Relaxed point defects in KIn4Au3 (Pnma)

Each is one defect in a periodic cell, named by the atoms that it adds and removes. Nearby atoms may have rearranged, and its site needn't be the most stable one. Unless it was free, the lattice is the bulk crystal's, which may come from another functional.

One K vacancy (Au36In48K11), relaxed in r2SCAN:
95
Lattice="0 0 -11.0432 0 -13.5442 -11.0432 -16.5492 0 -22.0863" pbc="T T T"
In -15.136 -12.415 -38.518
Au -14.611 -12.415 -35.787
Au -14.568 -7.909 -35.8
In -16.292 -5.643 -35.655
In -16.298 -10.144 -35.645
In -12.163 -12.415 -34.502
K -14.384 -10.156 -32.665
K -14.393 -5.643 -32.653
In -11.618 -12.415 -31.472
In -11.626 -7.893 -31.465
Au -10.241 -10.135 -30.332
Au -13.958 -12.415 -30.047
In -8.626 -12.415 -29.96
Au -13.924 -7.929 -30.002
Au -13.924 -3.357 -30.002
Au -15.588 -10.158 -29.255
Au -15.597 -5.643 -29.272
Au -15.588 -1.129 -29.255
In -12.666 -5.643 -28.95
In -12.605 -10.235 -28.925
In -15.124 -7.903 -27.467
In -15.124 -3.384 -27.467
K -10.423 -7.951 -27.156
K -10.423 -3.336 -27.156
In -3.88 -12.415 -26.252
In -13.175 -10.212 -25.956
In -13.175 -1.075 -25.956
In -13.195 -5.643 -25.941
In -8.039 -10.197 -25.112
In -8.019 -5.643 -25.107
Au -6.327 -7.913 -24.963
Au -6.284 -12.415 -24.879
Au -14.568 -3.378 -24.757
In -16.298 -1.142 -24.602
Au -10.879 -10.162 -24.506
Au -10.858 -5.643 -24.532
Au -10.879 -1.125 -24.506
Au -9.23 -12.415 -23.761
Au -9.204 -7.905 -23.767
Au -9.204 -3.382 -23.767
In -4.923 -10.15 -23.748
In -12.141 -7.897 -23.441
In -12.141 -3.39 -23.441
K -2.153 -12.415 -22.548
In -6.897 -12.415 -22.176
In -6.849 -7.933 -22.229
In -6.849 -3.354 -22.229
In -9.66 -10.153 -21.981
In -9.699 -5.643 -21.965
In -9.66 -1.134 -21.981
K -14.384 -1.131 -21.622
In -4.418 -10.178 -20.728
In -4.386 -5.643 -20.749
Au -7.319 -5.643 -20.487
Au -7.357 -10.176 -20.377
In -11.626 -3.394 -20.422
Au -7.357 -1.111 -20.377
Au -5.677 -7.899 -19.674
Au -5.677 -3.388 -19.674
Au -5.727 -12.415 -19.613
In -0.258 -12.415 -19.558
Au -1.984 -10.163 -19.411
Au -10.241 -1.152 -19.289
Au -10.242 -5.643 -19.238
In -8.517 -7.877 -19.091
In -8.517 -3.41 -19.091
In -3.367 -12.415 -18.228
In -3.349 -7.898 -18.243
In -3.349 -3.389 -18.243
In -12.605 -1.052 -17.882
K -6.131 -10.153 -17.017
K -6.126 -5.643 -17.045
K -6.131 -1.134 -17.017
In -1.41 -10.17 -16.697
In -1.411 -5.643 -16.707
In -3.889 -7.903 -15.224
In -3.889 -3.384 -15.224
Au -0.945 -12.415 -14.893
Au -0.951 -7.897 -14.922
Au -0.951 -3.39 -14.922
Au -2.606 -5.643 -14.153
Au -2.598 -10.151 -14.141
In -8.039 -1.09 -14.069
Au -2.598 -1.136 -14.141
Au -6.327 -3.374 -13.919
In -4.938 -5.643 -12.73
In -4.923 -1.137 -12.705
K -2.158 -7.901 -11.501
K -2.158 -3.386 -11.501
In -4.418 -1.109 -9.685
In -0.242 -7.915 -8.519
In -0.242 -3.372 -8.519
Au -1.952 -5.643 -8.386
Au -1.984 -1.124 -8.368
In -1.41 -1.117 -5.654
